Relaxed structures from a DFT study of these cases:
- a 2-atom Ir cluster on β-Si3N4(10-10) with 4.5 NH2 and 4.5 NH per nm²
- a single Ir adatom on β-Si3N4(10-10) with 4.5 NH2 and 4.5 NH per nm²
- a 3-atom Ir cluster on β-Si3N4(10-10) with 4.5 NH2 and 4.5 NH per nm²
- a 4-atom Ir cluster on β-Si3N4(10-10) with 4.5 NH2 and 4.5 NH per nm²
- a 5-atom Ir cluster on β-Si3N4(10-10) with 4.5 NH2 and 4.5 NH per nm²
- a 6-atom Ir cluster on β-Si3N4(10-10) with 4.5 NH2 and 4.5 NH per nm²

They can include metastable forms and reference structures, such as a clean host or a free molecule. Learned potentials proposed many of the starting structures, and made any amorphous part.

A slab (H30Ir2N54Si36, net moment 2 μB), relaxed in r2SCAN+rVV10 with the first 48 atoms held:
122
Lattice="11.5584 0 0 -1.5723 11.451 0 0 0 27.6" pbc="T T F"
H 10.956 0.417 2
H 8.768 2.326 2
H 6.58 4.234 2
H 4.391 6.142 2
H 2.203 8.051 2
H 0.014 9.96 2
H 4.838 0.961 3.159
H 2.649 2.87 3.159
H 0.461 4.778 3.159
H 9.831 6.686 3.159
H 7.642 8.595 3.159
H 5.454 10.504 3.159
Si 10.872 0.317 3.477
Si 8.683 2.225 3.477
Si 6.495 4.134 3.477
Si 4.306 6.042 3.477
Si 2.118 7.951 3.477
Si -0.071 9.859 3.477
N 5.232 0.477 3.956
N 9.247 0.663 3.975
N 3.044 2.386 3.956
N 7.058 2.571 3.975
N 0.855 4.294 3.956
N 4.87 4.48 3.975
N 10.225 6.203 3.956
N 2.681 6.388 3.975
N 8.037 8.111 3.956
N 0.493 8.297 3.975
N 5.848 10.02 3.956
N 9.863 10.205 3.975
N 0.355 1.511 4.179
N 9.725 3.42 4.179
N 7.536 5.328 4.179
N 5.348 7.237 4.179
N 3.159 9.145 4.179
N 0.971 11.054 4.179
Si 1.998 1.186 4.629
Si -0.19 3.095 4.629
Si 9.18 5.004 4.629
Si 6.991 6.912 4.629
Si 4.803 8.82 4.629
Si 2.614 10.729 4.629
Si 6.138 1.516 4.997
Si 3.95 3.425 4.997
Si 1.761 5.333 4.997
Si -0.427 7.242 4.997
Si 8.943 9.15 4.997
Si 6.754 11.059 4.997
N 7.245 0.599 5.942
N 5.065 2.512 5.947
N 2.876 4.421 5.947
N 0.688 6.321 5.939
N 10.057 8.218 5.934
N 7.869 10.139 5.948
N 2.124 1.277 6.364
N -0.064 3.19 6.361
N 9.308 5.109 6.363
N 7.095 6.99 6.354
N 4.911 8.903 6.358
N 2.74 10.821 6.362
Si 3.261 0.373 7.313
Si 1.073 2.294 7.309
Si 10.434 4.197 7.312
Si 8.239 6.104 7.317
Si 6.053 8.001 7.313
Si 3.869 9.908 7.317
Si 7.379 0.744 7.662
Si 5.2 2.663 7.672
Si 3.016 4.569 7.672
Si 0.83 6.465 7.656
Si 10.188 8.361 7.651
Si 7.996 10.268 7.688
N 9.027 0.431 8.094
N 6.838 2.327 8.145
N 4.649 4.24 8.145
N 2.461 6.149 8.144
N 0.278 8.045 8.105
N 9.678 9.957 8.078
N 4.16 1.448 8.309
N 1.985 3.35 8.307
N -0.196 5.254 8.278
N 9.144 7.179 8.289
N 6.95 9.075 8.285
N 4.769 10.99 8.307
N 0.173 1.258 8.393
N 9.549 3.163 8.401
N 7.35 5.067 8.389
N 5.157 6.975 8.393
N 2.969 8.89 8.407
N 0.795 10.794 8.403
Si 10.085 1.572 8.799
Si 1.323 9.199 8.827
Si -0.86 11.125 8.782
Si 7.904 3.494 8.852
Si 5.721 5.401 8.867
Si 3.531 7.306 8.858
H 4.518 1.005 9.145
H 2.357 2.897 9.132
H -0.053 4.968 9.235
H 8.825 7.321 9.246
H 5.086 10.588 9.182
H 7.021 8.871 9.302
N 1.04 8.998 10.532
N 9.985 1.32 10.568
N 7.875 3.216 10.566
N 5.683 5.119 10.571
N 3.48 7.039 10.566
N -1.022 11.017 10.568
H 0.58 8.152 10.834
H 9.077 1.696 10.879
H 6.942 3.358 10.943
H -0.445 10.229 10.892
H 0.932 0.393 11.027
H 4.778 5.354 10.967
H 2.577 7.072 11.013
H 10.687 1.864 11.07
H 8.484 3.852 11.072
H 6.384 5.655 11.074
H 4.145 7.579 11.108
Ir 8.549 10.682 11.057
H 1.742 9.283 11.199
Ir 7.634 8.677 11.561

A slab (H30Ir2N54Si36), relaxed in r2SCAN+rVV10 with the first 48 atoms held:
122
Lattice="11.5584 0 0 -1.5723 11.451 0 0 0 27.6" pbc="T T F"
H 10.956 0.417 2
H 8.768 2.326 2
H 6.58 4.234 2
H 4.391 6.142 2
H 2.203 8.051 2
H 0.014 9.96 2
H 4.838 0.961 3.159
H 2.649 2.87 3.159
H 0.461 4.778 3.159
H 9.831 6.686 3.159
H 7.642 8.595 3.159
H 5.454 10.504 3.159
Si 10.872 0.317 3.477
Si 8.683 2.225 3.477
Si 6.495 4.134 3.477
Si 4.306 6.042 3.477
Si 2.118 7.951 3.477
Si -0.071 9.859 3.477
N 5.232 0.477 3.956
N 9.247 0.663 3.975
N 3.044 2.386 3.956
N 7.058 2.571 3.975
N 0.855 4.294 3.956
N 4.87 4.48 3.975
N 10.225 6.203 3.956
N 2.681 6.388 3.975
N 8.037 8.111 3.956
N 0.493 8.297 3.975
N 5.848 10.02 3.956
N 9.863 10.205 3.975
N 0.355 1.511 4.179
N 9.725 3.42 4.179
N 7.536 5.328 4.179
N 5.348 7.237 4.179
N 3.159 9.145 4.179
N 0.971 11.054 4.179
Si 1.998 1.186 4.629
Si -0.19 3.095 4.629
Si 9.18 5.004 4.629
Si 6.991 6.912 4.629
Si 4.803 8.82 4.629
Si 2.614 10.729 4.629
Si 6.138 1.516 4.997
Si 3.95 3.425 4.997
Si 1.761 5.333 4.997
Si -0.427 7.242 4.997
Si 8.943 9.15 4.997
Si 6.754 11.059 4.997
N 7.256 0.606 5.946
N 5.068 2.514 5.944
N 2.875 4.408 5.933
N 0.671 6.29 5.921
N 10.04 8.224 5.92
N 7.865 10.143 5.942
N 2.127 1.288 6.364
N -0.054 3.212 6.39
N 9.308 5.097 6.371
N 7.098 6.991 6.363
N 4.918 8.903 6.366
N 2.742 10.821 6.362
Si 3.26 0.373 7.313
Si 1.07 2.272 7.325
Si 10.423 4.206 7.339
Si 8.245 6.106 7.32
Si 6.047 7.996 7.323
Si 3.851 9.894 7.329
Si 3.043 4.578 7.64
Si 0.875 6.542 7.616
Si 10.233 8.392 7.632
Si 7.389 0.748 7.67
Si 5.215 2.665 7.665
Si 8.003 10.286 7.661
N 0.376 8.151 7.872
N 2.499 6.158 8.05
N 9.032 0.421 8.138
N 6.849 2.336 8.141
N 4.665 4.247 8.126
N 9.649 9.969 8.102
N 4.156 1.468 8.298
N 1.96 3.392 8.31
N 9.203 7.171 8.251
N 6.968 9.076 8.295
N 4.766 10.992 8.296
N 0.199 1.244 8.437
N 9.562 3.159 8.417
N 7.369 5.075 8.414
N -0.131 5.282 8.4
N 5.171 6.985 8.437
N 2.976 8.872 8.424
N 0.795 10.82 8.398
H 0.592 4.594 8.704
Si -0.834 11.09 8.822
Si 10.105 1.565 8.873
Si 7.919 3.489 8.878
Si 5.73 5.399 8.877
Si 3.518 7.295 8.858
Si 1.332 9.239 8.941
H 4.476 1.049 9.162
H 2.308 2.974 9.164
H 9.382 6.923 9.234
H 7.223 8.709 9.202
H 5.04 10.609 9.19
Ir -0.239 6.318 10.34
N 3.293 6.945 10.529
N 10.077 1.241 10.571
N 7.873 3.193 10.576
N 5.649 5.099 10.575
N -0.885 10.663 10.575
Ir -0.024 8.595 10.74
H 2.324 6.786 10.824
N 1.697 9.748 10.752
H 9.712 10.72 10.907
H 9.161 1.423 10.973
H 6.962 3.398 10.974
H 4.735 5.325 10.955
H 1.659 10.734 11.001
H 10.749 1.786 11.101
H 8.57 3.715 11.098
H 6.354 5.581 11.12
H 3.816 7.441 11.236
H 2.463 9.293 11.229
H -0.367 11.324 11.154

A slab (H30Ir2N54Si36, net moment 2 μB), relaxed in r2SCAN+rVV10 with the first 48 atoms held:
122
Lattice="11.5584 0 0 -1.5723 11.451 0 0 0 27.6" pbc="T T F"
H 10.956 0.417 2
H 8.768 2.326 2
H 6.58 4.234 2
H 4.391 6.142 2
H 2.203 8.051 2
H 0.014 9.96 2
H 4.838 0.961 3.159
H 2.649 2.87 3.159
H 0.461 4.778 3.159
H 9.831 6.686 3.159
H 7.642 8.595 3.159
H 5.454 10.504 3.159
Si 10.872 0.317 3.477
Si 8.683 2.225 3.477
Si 6.495 4.134 3.477
Si 4.306 6.042 3.477
Si 2.118 7.951 3.477
Si -0.071 9.859 3.477
N 5.232 0.477 3.956
N 9.247 0.663 3.975
N 3.044 2.386 3.956
N 7.058 2.571 3.975
N 0.855 4.294 3.956
N 4.87 4.48 3.975
N 10.225 6.203 3.956
N 2.681 6.388 3.975
N 8.037 8.111 3.956
N 0.493 8.297 3.975
N 5.848 10.02 3.956
N 9.863 10.205 3.975
N 0.355 1.511 4.179
N 9.725 3.42 4.179
N 7.536 5.328 4.179
N 5.348 7.237 4.179
N 3.159 9.145 4.179
N 0.971 11.054 4.179
Si 1.998 1.186 4.629
Si -0.19 3.095 4.629
Si 9.18 5.004 4.629
Si 6.991 6.912 4.629
Si 4.803 8.82 4.629
Si 2.614 10.729 4.629
Si 6.138 1.516 4.997
Si 3.95 3.425 4.997
Si 1.761 5.333 4.997
Si -0.427 7.242 4.997
Si 8.943 9.15 4.997
Si 6.754 11.059 4.997
N 7.249 0.594 5.932
N 10.055 8.231 5.95
N 7.865 10.13 5.928
N 5.068 2.503 5.952
N 2.877 4.411 5.952
N 0.686 6.324 5.954
N 2.096 1.274 6.358
N -0.094 3.168 6.356
N 9.287 5.079 6.357
N 7.121 7.018 6.359
N 4.946 8.95 6.362
N 2.736 10.841 6.361
Si 3.214 0.352 7.312
Si 1.027 2.255 7.316
Si 10.402 4.153 7.317
Si 8.218 6.063 7.309
Si 6.012 7.966 7.298
Si 3.824 9.87 7.298
Si 7.403 0.77 7.638
Si 8.008 10.292 7.633
Si 5.197 2.643 7.681
Si 2.994 4.545 7.686
Si 0.804 6.454 7.688
Si 10.178 8.36 7.677
N 9.027 0.408 8.031
N 6.84 2.31 8.147
N 9.613 9.942 8.132
N 4.625 4.196 8.176
N 2.431 6.111 8.173
N 0.234 8.027 8.181
N 4.196 1.374 8.303
N 1.967 3.309 8.286
N -0.261 5.248 8.285
N 5.115 6.915 8.301
N 9.08 7.182 8.306
N 2.912 8.836 8.305
N 6.931 9.075 8.34
N 4.775 10.965 8.338
N 0.142 1.237 8.412
N 9.528 3.121 8.401
N 7.321 5.032 8.357
N 0.744 10.774 8.369
H 5.638 0.054 8.848
Si 10.051 1.535 8.85
Si 7.905 3.492 8.911
Si 5.701 5.377 8.861
Si 3.515 7.292 8.866
H 7.549 8.466 8.887
Si 1.32 9.201 8.877
Si -0.878 11.1 8.868
H 3.826 1.546 9.229
H 9.33 6.815 9.216
H 1.77 3.311 9.276
H -0.264 5.075 9.28
Ir 5.682 9.914 9.93
N 9.771 1.131 10.481
N 7.907 3.469 10.613
N 5.69 5.205 10.566
N 3.49 7.03 10.556
N 1.381 8.991 10.568
N -0.928 10.774 10.554
H 9.04 0.461 10.718
H 2.555 7.099 10.94
H 8.349 2.657 11.021
H 4.811 5.53 10.963
H 6.442 5.701 11.03
H 2.225 9.31 11.039
H 9.71 10.841 10.967
H 7.019 3.674 11.052
H 4.073 7.704 11.075
H 0.546 9.245 11.077
H -0.265 11.276 11.13
H 10.244 1.523 11.279
Ir 5.013 9.896 12.073

A slab (H30Ir2N54Si36, net moment 2 μB), relaxed in r2SCAN+rVV10 with the first 48 atoms held:
122
Lattice="11.5584 0 0 -1.5723 11.451 0 0 0 27.6" pbc="T T F"
H 10.956 0.417 2
H 8.768 2.326 2
H 6.58 4.234 2
H 4.391 6.142 2
H 2.203 8.051 2
H 0.014 9.96 2
H 4.838 0.961 3.159
H 2.649 2.87 3.159
H 0.461 4.778 3.159
H 9.831 6.686 3.159
H 7.642 8.595 3.159
H 5.454 10.504 3.159
Si 10.872 0.317 3.477
Si 8.683 2.225 3.477
Si 6.495 4.134 3.477
Si 4.306 6.042 3.477
Si 2.118 7.951 3.477
Si -0.071 9.859 3.477
N 5.232 0.477 3.956
N 9.247 0.663 3.975
N 3.044 2.386 3.956
N 7.058 2.571 3.975
N 0.855 4.294 3.956
N 4.87 4.48 3.975
N 10.225 6.203 3.956
N 2.681 6.388 3.975
N 8.037 8.111 3.956
N 0.493 8.297 3.975
N 5.848 10.02 3.956
N 9.863 10.205 3.975
N 0.355 1.511 4.179
N 9.725 3.42 4.179
N 7.536 5.328 4.179
N 5.348 7.237 4.179
N 3.159 9.145 4.179
N 0.971 11.054 4.179
Si 1.998 1.186 4.629
Si -0.19 3.095 4.629
Si 9.18 5.004 4.629
Si 6.991 6.912 4.629
Si 4.803 8.82 4.629
Si 2.614 10.729 4.629
Si 6.138 1.516 4.997
Si 3.95 3.425 4.997
Si 1.761 5.333 4.997
Si -0.427 7.242 4.997
Si 8.943 9.15 4.997
Si 6.754 11.059 4.997
N 5.061 2.504 5.948
N 2.872 4.404 5.926
N 0.683 6.319 5.931
N 7.251 0.598 5.953
N 10.062 8.229 5.951
N 7.87 10.137 5.952
N 2.128 1.294 6.359
N -0.048 3.226 6.362
N 9.3 5.116 6.362
N 7.089 7 6.359
N 4.9 8.895 6.357
N 2.721 10.806 6.357
Si 3.225 0.338 7.31
Si 1.016 2.239 7.296
Si 10.395 4.153 7.302
Si 8.209 6.081 7.314
Si 6.022 7.983 7.318
Si 3.837 9.88 7.317
Si 3.019 4.573 7.629
Si 0.837 6.496 7.637
Si 7.371 0.73 7.688
Si 5.187 2.636 7.674
Si 10.193 8.369 7.681
Si 7.988 10.273 7.686
N 2.465 6.138 8.024
N 4.622 4.218 8.125
N 0.278 8.038 8.147
N 8.998 0.391 8.171
N 6.803 2.306 8.177
N 9.619 9.922 8.174
N 0.122 1.191 8.301
N 4.089 1.46 8.304
N 9.482 3.119 8.312
N 1.947 3.345 8.337
N -0.206 5.238 8.34
N 9.189 7.103 8.304
N 6.96 9.038 8.287
N 4.733 10.977 8.284
N 7.31 5.054 8.376
N 5.138 6.966 8.418
N 2.965 8.85 8.402
N 0.757 10.761 8.36
Si 10.083 1.571 8.869
H 2.58 2.728 8.859
Si 7.887 3.479 8.873
Si 5.684 5.375 8.866
H 10.654 5.762 8.878
Si 3.486 7.263 8.852
Si 1.342 9.221 8.915
Si -0.865 11.103 8.861
H 4.325 1.102 9.221
H 8.806 7.288 9.222
H 6.747 9.055 9.274
H 4.716 10.814 9.281
Ir 0.774 4.147 9.931
N 5.608 5.025 10.547
N 3.183 6.872 10.48
N 10.062 1.311 10.557
N 7.936 3.264 10.568
N 1.346 9.204 10.614
N -0.885 10.928 10.566
H 2.513 6.133 10.7
H 4.672 4.987 10.931
H 9.775 11.209 10.95
H 1.396 0.034 11.034
H 9.14 1.423 10.961
H 8.773 3.589 11.039
H 1.774 8.387 11.025
H 10.712 1.922 11.078
H 7.099 3.544 11.061
H 0.466 9.444 11.054
H 6.196 5.576 11.159
H 3.694 7.211 11.278
Ir 0.628 3.714 12.128

A slab (H30Ir2N54Si36), relaxed in r2SCAN+rVV10 with the first 48 atoms held:
122
Lattice="11.5584 0 0 -1.5723 11.451 0 0 0 27.6" pbc="T T F"
H 10.956 0.417 2
H 8.768 2.326 2
H 6.58 4.234 2
H 4.391 6.142 2
H 2.203 8.051 2
H 0.014 9.96 2
H 4.838 0.961 3.159
H 2.649 2.87 3.159
H 0.461 4.778 3.159
H 9.831 6.686 3.159
H 7.642 8.595 3.159
H 5.454 10.504 3.159
Si 10.872 0.317 3.477
Si 8.683 2.225 3.477
Si 6.495 4.134 3.477
Si 4.306 6.042 3.477
Si 2.118 7.951 3.477
Si -0.071 9.859 3.477
N 5.232 0.477 3.956
N 9.247 0.663 3.975
N 3.044 2.386 3.956
N 7.058 2.571 3.975
N 0.855 4.294 3.956
N 4.87 4.48 3.975
N 10.225 6.203 3.956
N 2.681 6.388 3.975
N 8.037 8.111 3.956
N 0.493 8.297 3.975
N 5.848 10.02 3.956
N 9.863 10.205 3.975
N 0.355 1.511 4.179
N 9.725 3.42 4.179
N 7.536 5.328 4.179
N 5.348 7.237 4.179
N 3.159 9.145 4.179
N 0.971 11.054 4.179
Si 1.998 1.186 4.629
Si -0.19 3.095 4.629
Si 9.18 5.004 4.629
Si 6.991 6.912 4.629
Si 4.803 8.82 4.629
Si 2.614 10.729 4.629
Si 6.138 1.516 4.997
Si 3.95 3.425 4.997
Si 1.761 5.333 4.997
Si -0.427 7.242 4.997
Si 8.943 9.15 4.997
Si 6.754 11.059 4.997
N 7.254 0.598 5.949
N 5.061 2.493 5.941
N 2.869 4.415 5.947
N 0.69 6.331 5.942
N 10.06 8.236 5.941
N 7.871 10.143 5.946
N 7.11 7.025 6.349
N 2.103 1.274 6.362
N -0.076 3.188 6.361
N 9.312 5.115 6.352
N 4.909 8.899 6.367
N 2.724 10.823 6.361
Si 3.244 0.382 7.316
Si 1.057 2.288 7.319
Si 10.428 4.201 7.306
Si 8.226 6.104 7.296
Si 6.049 7.993 7.327
Si 3.861 9.92 7.31
Si 7.394 0.74 7.674
Si 5.203 2.666 7.663
Si 3.034 4.56 7.675
Si 0.819 6.466 7.661
Si 10.185 8.374 7.657
Si 8.004 10.283 7.668
N 9.039 0.412 8.142
N 4.686 4.257 8.062
N 2.458 6.151 8.143
N 0.268 8.047 8.128
N 9.65 9.953 8.137
N 6.844 2.317 8.151
N 4.153 1.462 8.28
N 1.96 3.372 8.295
N 7.327 5.086 8.334
N -0.22 5.266 8.306
N 9.145 7.175 8.278
N 6.96 9.082 8.291
N 4.771 10.99 8.286
N 0.156 1.273 8.414
N 9.521 3.182 8.384
N 5.176 6.983 8.445
N 2.959 8.902 8.403
N 0.774 10.814 8.417
Si 7.872 3.541 8.78
Si 3.539 7.313 8.805
Si 1.311 9.224 8.826
Si 10.058 1.612 8.858
Si -0.884 11.143 8.85
Si 5.687 5.368 9.012
H 0.131 4.82 9.142
H 2.152 3.084 9.248
H 9.317 6.842 9.216
H 7.136 8.76 9.232
H 4.909 10.706 9.244
H 4.194 1.28 9.272
N 7.667 3.527 10.548
N 1.162 8.921 10.543
N 9.764 1.54 10.563
N 3.401 7.205 10.587
N -1.174 10.997 10.551
H 0.281 8.518 10.827
H 7.65 2.577 10.911
H 2.492 7.599 10.889
H -1.261 10.071 10.939
H 10.082 0.657 10.951
H 8.448 3.978 11.022
Ir 3.808 5.275 10.991
H 10.218 2.276 11.092
H 4.122 7.749 11.061
H 0.921 0.136 11.183
Ir 5.989 4.709 11.234
H 1.392 9.68 11.171
N 7.185 4.659 12.806
H 7.538 3.761 13.125
H 6.786 5.153 13.596

A slab (H30Ir2N54Si36, net moment 2 μB), relaxed in PBEsol with the first 48 atoms held:
122
Lattice="11.5584 0 0 -1.5723 11.451 0 0 0 27.6" pbc="T T F"
H 10.956 0.417 2
H 8.768 2.326 2
H 6.58 4.234 2
H 4.391 6.142 2
H 2.203 8.051 2
H 0.014 9.96 2
H 4.838 0.961 3.159
H 2.649 2.87 3.159
H 0.461 4.778 3.159
H 9.831 6.686 3.159
H 7.642 8.595 3.159
H 5.454 10.504 3.159
Si 10.872 0.317 3.477
Si 8.683 2.225 3.477
Si 6.495 4.134 3.477
Si 4.306 6.042 3.477
Si 2.118 7.951 3.477
Si -0.071 9.859 3.477
N 5.232 0.477 3.956
N 9.247 0.663 3.975
N 3.044 2.386 3.956
N 7.058 2.571 3.975
N 0.855 4.294 3.956
N 4.87 4.48 3.975
N 10.225 6.203 3.956
N 2.681 6.388 3.975
N 8.037 8.111 3.956
N 0.493 8.297 3.975
N 5.848 10.02 3.956
N 9.863 10.205 3.975
N 0.355 1.511 4.179
N 9.725 3.42 4.179
N 7.536 5.328 4.179
N 5.348 7.237 4.179
N 3.159 9.145 4.179
N 0.971 11.054 4.179
Si 1.998 1.186 4.629
Si -0.19 3.095 4.629
Si 9.18 5.004 4.629
Si 6.991 6.912 4.629
Si 4.803 8.82 4.629
Si 2.614 10.729 4.629
Si 6.138 1.516 4.997
Si 3.95 3.425 4.997
Si 1.761 5.333 4.997
Si -0.427 7.242 4.997
Si 8.943 9.15 4.997
Si 6.754 11.059 4.997
N 7.246 0.6 5.948
N 0.691 6.325 5.945
N 10.058 8.219 5.941
N 5.067 2.515 5.953
N 2.878 4.424 5.953
N 7.873 10.143 5.956
N 2.127 1.28 6.372
N -0.062 3.188 6.367
N 9.318 5.117 6.37
N 7.097 6.99 6.359
N 4.913 8.904 6.364
N 2.746 10.823 6.369
Si 3.266 0.378 7.324
Si 1.079 2.302 7.324
Si 10.441 4.201 7.325
Si 8.246 6.112 7.33
Si 6.062 8.009 7.327
Si 3.876 9.912 7.328
Si 7.38 0.747 7.672
Si 5.202 2.666 7.682
Si 3.018 4.571 7.684
Si 0.835 6.466 7.667
Si 10.192 8.364 7.662
Si 7.998 10.269 7.703
N 9.027 0.433 8.11
N 0.283 8.047 8.118
N 9.683 9.961 8.096
N 6.841 2.33 8.16
N 4.652 4.243 8.161
N 2.466 6.151 8.165
N 4.164 1.449 8.344
N 2.001 3.341 8.344
N -0.177 5.244 8.305
N 9.147 7.185 8.317
N 6.945 9.084 8.312
N 4.761 10.999 8.339
N 0.18 1.269 8.423
N 9.556 3.168 8.422
N 7.358 5.073 8.409
N 5.166 6.981 8.416
N 2.978 8.895 8.434
N 0.801 10.799 8.419
Si 10.087 1.571 8.827
Si 1.327 9.204 8.845
Si -0.857 11.132 8.815
Si 7.911 3.498 8.872
Si 5.727 5.403 8.889
Si 3.538 7.308 8.883
H 4.639 0.921 9.083
H 2.504 2.795 9.052
H 0.1 4.853 9.204
H 5.151 10.543 9.17
H 8.785 7.375 9.266
H 7.047 8.869 9.361
N 9.946 1.342 10.605
N 7.873 3.222 10.598
N 5.684 5.119 10.602
N 3.489 7.031 10.598
N 1.025 9.006 10.56
N -0.974 11.02 10.606
H 0.572 8.137 10.843
H 9.015 1.753 10.88
H -0.374 10.208 10.901
H 6.922 3.408 10.952
H 4.762 5.386 10.973
H 2.571 7.064 11.039
Ir 8.583 10.727 11.027
H 1.004 0.4 11.061
H 10.644 1.9 11.115
H 8.484 3.883 11.089
H 6.381 5.69 11.095
H 4.145 7.604 11.138
H 1.751 9.27 11.229
Ir 7.583 8.778 11.454

A slab (H30Ir2N54Si36, net moment 2 μB), relaxed in rev-vdW-DF2 with the first 48 atoms held:
122
Lattice="11.5584 0 0 -1.5723 11.451 0 0 0 27.6" pbc="T T F"
H 10.956 0.417 2
H 8.768 2.326 2
H 6.58 4.234 2
H 4.391 6.142 2
H 2.203 8.051 2
H 0.014 9.96 2
H 4.838 0.961 3.159
H 2.649 2.87 3.159
H 0.461 4.778 3.159
H 9.831 6.686 3.159
H 7.642 8.595 3.159
H 5.454 10.504 3.159
Si 10.872 0.317 3.477
Si 8.683 2.225 3.477
Si 6.495 4.134 3.477
Si 4.306 6.042 3.477
Si 2.118 7.951 3.477
Si -0.071 9.859 3.477
N 5.232 0.477 3.956
N 9.247 0.663 3.975
N 3.044 2.386 3.956
N 7.058 2.571 3.975
N 0.855 4.294 3.956
N 4.87 4.48 3.975
N 10.225 6.203 3.956
N 2.681 6.388 3.975
N 8.037 8.111 3.956
N 0.493 8.297 3.975
N 5.848 10.02 3.956
N 9.863 10.205 3.975
N 0.355 1.511 4.179
N 9.725 3.42 4.179
N 7.536 5.328 4.179
N 5.348 7.237 4.179
N 3.159 9.145 4.179
N 0.971 11.054 4.179
Si 1.998 1.186 4.629
Si -0.19 3.095 4.629
Si 9.18 5.004 4.629
Si 6.991 6.912 4.629
Si 4.803 8.82 4.629
Si 2.614 10.729 4.629
Si 6.138 1.516 4.997
Si 3.95 3.425 4.997
Si 1.761 5.333 4.997
Si -0.427 7.242 4.997
Si 8.943 9.15 4.997
Si 6.754 11.059 4.997
N 0.689 6.322 5.95
N 10.059 8.221 5.946
N 7.248 0.602 5.953
N 5.066 2.513 5.958
N 2.877 4.422 5.957
N 7.874 10.144 5.959
N 2.122 1.277 6.375
N -0.065 3.189 6.372
N 9.307 5.109 6.373
N 7.094 6.989 6.363
N 4.911 8.903 6.367
N 2.742 10.821 6.372
Si 3.27 0.383 7.333
Si 1.081 2.304 7.332
Si 10.441 4.206 7.332
Si 8.247 6.114 7.338
Si 6.062 8.012 7.334
Si 3.878 9.918 7.336
Si 7.391 0.757 7.681
Si 5.212 2.676 7.689
Si 3.029 4.583 7.688
Si 0.842 6.478 7.673
Si 10.199 8.374 7.671
Si 8.007 10.28 7.706
N 9.043 0.447 8.119
N 0.294 8.062 8.124
N 9.692 9.976 8.107
N 6.855 2.345 8.164
N 4.666 4.259 8.161
N 2.478 6.167 8.162
N 4.168 1.461 8.337
N 1.995 3.363 8.335
N -0.187 5.267 8.304
N 9.152 7.192 8.319
N 6.959 9.088 8.314
N 4.777 11.004 8.336
N 7.367 5.088 8.438
N 5.174 6.994 8.442
N 0.813 10.813 8.45
N 0.191 1.281 8.45
N 9.566 3.184 8.453
N 2.988 8.91 8.458
Si -0.845 11.141 8.836
Si 10.096 1.586 8.85
Si 7.916 3.509 8.899
Si 5.732 5.414 8.914
Si 3.544 7.32 8.905
Si 1.337 9.213 8.871
H 4.523 1.015 9.184
H 2.358 2.913 9.175
H 5.09 10.599 9.222
H -0.068 4.994 9.277
H 8.826 7.336 9.285
H 7.035 8.875 9.344
N 9.962 1.332 10.63
N 7.863 3.215 10.622
N 5.67 5.107 10.624
N 3.472 7.028 10.619
N 1.035 8.991 10.582
N -0.989 11.023 10.633
H 9.037 1.717 10.921
H 0.563 8.135 10.869
H -0.408 10.22 10.949
H 6.911 3.358 10.981
H 4.747 5.341 11.003
H 0.976 0.404 11.096
H 10.658 1.884 11.149
H 8.461 3.864 11.144
H 6.361 5.657 11.146
H 2.552 7.039 11.051
Ir 8.56 10.689 11.107
H 4.12 7.583 11.183
H 1.742 9.264 11.263
Ir 7.599 8.715 11.57
